Relaxed structures from a DFT study of AsH3 adsorbed on Si(100)-(2×1), with one H on each dimer atom

They can include metastable forms and reference structures, such as a clean host or a free molecule. Learned potentials proposed many of the starting structures, and made any amorphous part.

A slab (AsH27Si56), relaxed in r2SCAN+rVV10 with the first 32 atoms held:
84
Lattice="10.8715 0 0 0 10.8715 0 0 0 27" pbc="T T F"
H 0.806 0.806 5.006
H 6.239 0.804 5
H 1.912 1.912 5.006
H 7.35 1.914 5
H 3.524 3.524 5.006
H 8.957 3.522 5
H 4.63 4.63 5.006
H 10.068 4.632 5
H 0.804 6.239 5
H 6.242 6.242 5.006
H 7.348 7.348 5.006
H 1.914 7.35 5
H 3.522 8.957 5
H 8.959 8.959 5.006
H 4.632 10.068 5
H 10.066 10.066 5.006
Si 0 0 5.928
Si 5.436 0 5.928
Si 2.718 2.718 5.928
Si 8.154 2.718 5.928
Si 0 5.436 5.928
Si 5.436 5.436 5.928
Si 2.718 8.154 5.928
Si 8.154 8.154 5.928
Si 4.077 1.359 7.287
Si 9.513 1.359 7.287
Si 1.359 4.077 7.287
Si 6.795 4.077 7.287
Si 4.077 6.795 7.287
Si 9.513 6.795 7.287
Si 1.359 9.513 7.287
Si 6.795 9.513 7.287
Si 8.131 0.023 8.644
Si 5.458 2.695 8.644
Si 10.849 2.742 8.644
Si 8.178 5.413 8.643
Si 2.694 5.459 8.644
Si 0.024 8.13 8.644
Si 5.413 8.177 8.643
Si 2.741 10.849 8.643
Si 1.359 1.361 9.917
Si 4.075 4.077 9.918
Si 6.796 6.795 9.917
Si 9.512 9.511 9.918
Si 6.795 1.359 10.083
Si 9.516 4.08 10.085
Si 1.358 6.793 10.086
Si 4.075 9.511 10.083
Si 0 0 11.229
Si 2.716 2.719 11.236
Si 5.436 5.436 11.229
Si 8.155 8.152 11.236
Si 8.156 2.72 11.48
Si 0.001 5.437 11.494
Si 2.716 8.152 11.485
Si 5.435 10.87 11.481
Si 9.59 1.285 12.719
Si 4.001 1.432 12.722
Si 1.436 4 12.737
Si 6.721 4.154 12.719
Si 4.154 6.717 12.723
Si 9.435 6.872 12.737
Si 6.868 9.436 12.722
Si 1.281 9.59 12.723
Si 2.212 0.504 13.943
Si 0.507 2.203 13.945
Si 4.938 3.217 13.938
Si 3.24 4.921 13.942
Si 7.639 5.943 13.946
Si 5.94 7.648 13.943
Si 10.356 8.676 13.942
Si 8.653 10.374 13.937
H 2.59 0.125 15.337
H 0.122 2.565 15.341
H 5.317 2.842 15.332
H 2.893 5.296 15.345
H 8.002 5.559 15.341
H 5.561 8.026 15.337
H 10.731 8.328 15.345
H 8.278 10.752 15.332
H 0.056 5.486 15.445
As 0.418 5.841 16.878
H 0.527 4.375 17.258
H 9.826 5.885 17.28

A slab (AsH27Si56), relaxed in r2SCAN+rVV10 with the first 32 atoms held:
84
Lattice="10.8715 0 0 0 10.8715 0 0 0 27" pbc="T T F"
H 0.806 0.806 5.006
H 6.239 0.804 5
H 1.912 1.912 5.006
H 7.35 1.914 5
H 3.524 3.524 5.006
H 8.957 3.522 5
H 4.63 4.63 5.006
H 10.068 4.632 5
H 0.804 6.239 5
H 6.242 6.242 5.006
H 7.348 7.348 5.006
H 1.914 7.35 5
H 3.522 8.957 5
H 8.959 8.959 5.006
H 4.632 10.068 5
H 10.066 10.066 5.006
Si 0 0 5.928
Si 5.436 0 5.928
Si 2.718 2.718 5.928
Si 8.154 2.718 5.928
Si 0 5.436 5.928
Si 5.436 5.436 5.928
Si 2.718 8.154 5.928
Si 8.154 8.154 5.928
Si 4.077 1.359 7.287
Si 9.513 1.359 7.287
Si 1.359 4.077 7.287
Si 6.795 4.077 7.287
Si 4.077 6.795 7.287
Si 9.513 6.795 7.287
Si 1.359 9.513 7.287
Si 6.795 9.513 7.287
Si 8.132 0.024 8.643
Si 5.459 2.696 8.644
Si 10.849 2.74 8.644
Si 8.177 5.413 8.643
Si 2.695 5.46 8.644
Si 0.025 8.131 8.644
Si 5.411 8.177 8.643
Si 2.741 10.848 8.644
Si 1.359 1.357 9.918
Si 4.077 4.079 9.917
Si 6.793 6.795 9.916
Si 9.515 9.514 9.917
Si 6.795 1.359 10.083
Si 9.514 4.078 10.083
Si 1.361 6.796 10.086
Si 4.074 9.51 10.085
Si 2.718 2.718 11.229
Si 5.435 5.438 11.236
Si 8.153 8.154 11.227
Si 0.003 10.869 11.238
Si 8.155 2.719 11.482
Si 0.002 5.438 11.484
Si 2.717 8.153 11.495
Si 5.434 10.87 11.48
Si 9.589 1.285 12.723
Si 4 1.434 12.719
Si 1.437 4 12.723
Si 6.721 4.153 12.723
Si 4.155 6.719 12.737
Si 9.435 6.873 12.72
Si 6.87 9.436 12.716
Si 1.281 9.587 12.74
Si 2.212 0.514 13.945
Si 0.506 2.214 13.943
Si 4.934 3.217 13.938
Si 3.232 4.917 13.942
Si 7.651 5.942 13.941
Si 5.953 7.648 13.944
Si 10.348 8.665 13.945
Si 8.652 10.37 13.937
H 2.6 0.156 15.341
H 0.13 2.594 15.337
H 5.309 2.839 15.333
H 2.856 5.266 15.344
H 8.031 5.565 15.335
H 5.595 8.033 15.34
H 10.695 8.288 15.345
H 8.27 10.746 15.331
H 2.615 8.115 15.428
As 2.779 7.929 16.927
H 1.576 7.008 16.986
H 1.913 9.143 17.211

A slab (AsH27Si56), relaxed in r2SCAN+rVV10 with the first 32 atoms held:
84
Lattice="10.8715 0 0 0 10.8715 0 0 0 27" pbc="T T F"
H 0.806 0.806 5.006
H 6.239 0.804 5
H 1.912 1.912 5.006
H 7.35 1.914 5
H 3.524 3.524 5.006
H 8.957 3.522 5
H 4.63 4.63 5.006
H 10.068 4.632 5
H 0.804 6.239 5
H 6.242 6.242 5.006
H 7.348 7.348 5.006
H 1.914 7.35 5
H 3.522 8.957 5
H 8.959 8.959 5.006
H 4.632 10.068 5
H 10.066 10.066 5.006
Si 0 0 5.928
Si 5.436 0 5.928
Si 2.718 2.718 5.928
Si 8.154 2.718 5.928
Si 0 5.436 5.928
Si 5.436 5.436 5.928
Si 2.718 8.154 5.928
Si 8.154 8.154 5.928
Si 4.077 1.359 7.287
Si 9.513 1.359 7.287
Si 1.359 4.077 7.287
Si 6.795 4.077 7.287
Si 4.077 6.795 7.287
Si 9.513 6.795 7.287
Si 1.359 9.513 7.287
Si 6.795 9.513 7.287
Si 8.13 0.024 8.644
Si 5.459 2.694 8.644
Si 10.849 2.741 8.643
Si 8.177 5.413 8.643
Si 2.695 5.458 8.644
Si 0.023 8.131 8.644
Si 5.413 8.178 8.643
Si 2.743 10.849 8.644
Si 1.361 1.36 9.917
Si 4.077 4.075 9.918
Si 6.795 6.797 9.917
Si 9.511 9.512 9.918
Si 6.793 1.357 10.086
Si 9.511 4.075 10.083
Si 1.36 6.795 10.083
Si 4.08 9.516 10.085
Si 0 0 11.229
Si 2.72 2.716 11.236
Si 5.436 5.436 11.229
Si 8.152 8.155 11.236
Si 5.437 0.001 11.495
Si 8.152 2.716 11.485
Si 10.87 5.434 11.481
Si 2.721 8.156 11.48
Si 9.591 1.281 12.723
Si 4 1.437 12.737
Si 1.433 4.001 12.722
Si 6.717 4.155 12.723
Si 4.155 6.721 12.718
Si 9.437 6.868 12.722
Si 6.872 9.435 12.737
Si 1.286 9.59 12.719
Si 2.204 0.507 13.946
Si 0.504 2.213 13.943
Si 4.92 3.241 13.942
Si 3.218 4.939 13.937
Si 7.649 5.94 13.943
Si 5.943 7.639 13.946
Si 10.375 8.653 13.937
Si 8.677 10.356 13.941
H 2.566 0.122 15.341
H 0.124 2.59 15.337
H 5.295 2.895 15.345
H 2.843 5.317 15.332
H 8.026 5.56 15.337
H 5.558 8.001 15.341
H 10.753 8.278 15.332
H 8.332 10.73 15.345
H 5.5 0.06 15.441
As 5.87 0.415 16.872
H 4.408 0.478 17.278
H 5.963 9.821 17.256

A slab (AsH27Si56), relaxed in r2SCAN+rVV10 with the first 32 atoms held:
84
Lattice="10.8715 0 0 0 10.8715 0 0 0 27" pbc="T T F"
H 0.806 0.806 5.006
H 6.239 0.804 5
H 1.912 1.912 5.006
H 7.35 1.914 5
H 3.524 3.524 5.006
H 8.957 3.522 5
H 4.63 4.63 5.006
H 10.068 4.632 5
H 0.804 6.239 5
H 6.242 6.242 5.006
H 7.348 7.348 5.006
H 1.914 7.35 5
H 3.522 8.957 5
H 8.959 8.959 5.006
H 4.632 10.068 5
H 10.066 10.066 5.006
Si 0 0 5.928
Si 5.436 0 5.928
Si 2.718 2.718 5.928
Si 8.154 2.718 5.928
Si 0 5.436 5.928
Si 5.436 5.436 5.928
Si 2.718 8.154 5.928
Si 8.154 8.154 5.928
Si 4.077 1.359 7.287
Si 9.513 1.359 7.287
Si 1.359 4.077 7.287
Si 6.795 4.077 7.287
Si 4.077 6.795 7.287
Si 9.513 6.795 7.287
Si 1.359 9.513 7.287
Si 6.795 9.513 7.287
Si 8.131 0.023 8.644
Si 5.459 2.695 8.643
Si 10.849 2.742 8.644
Si 8.178 5.413 8.644
Si 2.693 5.459 8.643
Si 0.023 8.13 8.644
Si 5.414 8.177 8.643
Si 2.741 10.849 8.644
Si 1.36 1.361 9.918
Si 4.075 4.077 9.916
Si 6.798 6.796 9.917
Si 9.512 9.511 9.918
Si 6.796 1.361 10.083
Si 9.515 4.079 10.086
Si 1.356 6.792 10.085
Si 4.077 9.513 10.083
Si 0 0 11.229
Si 2.717 2.72 11.236
Si 5.436 5.436 11.227
Si 8.157 8.152 11.238
Si 5.437 0.001 11.482
Si 8.155 2.72 11.484
Si -0.001 5.436 11.495
Si 2.716 8.152 11.48
Si 9.59 1.282 12.723
Si 4.003 1.435 12.723
Si 1.437 4.001 12.737
Si 6.717 4.156 12.72
Si 4.152 6.718 12.716
Si 9.434 6.87 12.74
Si 6.871 9.439 12.723
Si 1.282 9.588 12.719
Si 2.217 0.499 13.938
Si 0.514 2.199 13.942
Si 4.933 3.224 13.941
Si 3.236 4.93 13.944
Si 7.631 5.948 13.945
Si 5.934 7.653 13.937
Si 10.365 8.668 13.945
Si 8.66 10.367 13.943
H 2.592 0.121 15.333
H 0.139 2.548 15.344
H 5.314 2.847 15.335
H 2.879 5.315 15.34
H 7.978 5.571 15.345
H 5.553 8.029 15.331
H 10.753 8.31 15.341
H 8.283 10.747 15.337
H 10.76 5.404 15.435
As 0.066 5.191 16.929
H 9.71 4.302 16.988
H 10.108 6.423 17.244
